Relaxed structures: Pm-3m Pd3Sn(100) on Fm-3m CaS(100)

1 cell of Pd3Sn(100) on 1 of CaS(100), with [001] along [011]; the film is strained by +0.7% and +0.7% in the plane and −0.7% along its normal. The learned potential PET-MAD placed the film on the substrate, for up to three pairs of terminations. DFT then relaxed up to 6 Å on each side of the interface, with the rest of the substrate held and the rest of the film rigid, and the same atoms of each slab alone.

The interface (7 Ca, 9 Pd, 7 S and 3 Sn atoms), relaxed in r2SCAN+rVV10:
26
Lattice="4.0193 0 0 0 4.0193 0 0 0 43.2" pbc="T T F"
S 2.013 2.008 7.018
Ca 0.003 4.017 7.099
Ca 2.012 2.009 9.858
S 0.001 4.019 9.892
Ca 0 0 12.715
S 2.01 2.01 12.715
S 0 0 15.557
Ca 2.01 2.01 15.557
Ca 0 0 18.399
S 2.01 2.01 18.399
S 3.999 0.029 21.209
Ca 1.989 2.039 21.238
Ca 3.994 0.025 23.997
S 1.963 2.067 24.124
Pd 2.585 3.236 26.408
Pd 0.63 1.289 26.454
Sn 0.588 3.285 28.322
Pd 2.664 1.192 28.378
Pd 0.645 1.227 30.328
Pd 2.635 3.213 30.327
Pd 2.646 1.214 32.305
Sn 0.639 3.221 32.269
Pd 0.641 1.212 34.277
Pd 2.654 3.223 34.279
Pd 2.65 1.215 36.22
Sn 0.642 3.221 36.19

The strained slab of Pm-3m Pd3Sn(100) alone (9 Pd and 3 Sn atoms), relaxed in r2SCAN+rVV10:
12
Lattice="4.0193 0 0 0 4.0193 0 0 0 23.04" pbc="T T F"
Pd 0.597 1.271 6.661
Pd 2.606 3.281 6.661
Sn 0.597 3.281 8.471
Pd 2.606 1.272 8.564
Pd 0.596 1.272 10.51
Pd 2.607 3.282 10.509
Sn 0.599 3.28 12.435
Pd 2.605 1.273 12.471
Pd 0.601 1.271 14.443
Pd 2.613 3.282 14.445
Pd 2.609 1.274 16.386
Sn 0.601 3.28 16.356

The interface (7 Ca, 9 Pd, 7 S and 3 Sn atoms), relaxed in r2SCAN+rVV10:
26
Lattice="4.0193 0 0 0 4.0193 0 0 0 43.2" pbc="T T F"
S 2.013 2.008 6.751
Ca 0.003 4.017 6.832
Ca 2.012 2.009 9.591
S 0.001 4.019 9.625
Ca 0 0 12.448
S 2.01 2.01 12.448
S 0 0 15.29
Ca 2.01 2.01 15.29
Ca 0 0 18.132
S 2.01 2.01 18.132
S 0 0.001 20.959
Ca 2.01 2.011 20.985
Ca 4.019 0 23.75
S 2.011 2.012 23.839
Pd 2.027 2.037 26.417
Sn 0.014 0.024 26.842
Pd 2.023 0.024 28.614
Pd 0.014 2.033 28.614
Pd 2.024 2.034 30.549
Sn 0.014 0.024 30.669
Pd 2.023 0.024 32.564
Pd 0.015 2.034 32.562
Pd 2.026 2.034 34.504
Sn 0.015 0.023 34.584
Pd 2.025 0.024 36.408
Pd 0.016 2.031 36.408

The strained slab of Pm-3m Pd3Sn(100) alone (9 Pd and 3 Sn atoms), relaxed in r2SCAN+rVV10:
12
Lattice="4.0193 0 0 0 4.0193 0 0 0 23.04" pbc="T T F"
Pd 2.024 2.039 6.632
Sn 0.014 0.029 6.732
Pd 2.024 0.029 8.609
Pd 0.014 2.039 8.609
Pd 2.024 2.038 10.534
Sn 0.014 0.029 10.659
Pd 2.023 0.028 12.546
Pd 0.015 2.038 12.545
Pd 2.026 2.038 14.487
Sn 0.015 0.028 14.566
Pd 2.025 0.028 16.39
Pd 0.016 2.036 16.391
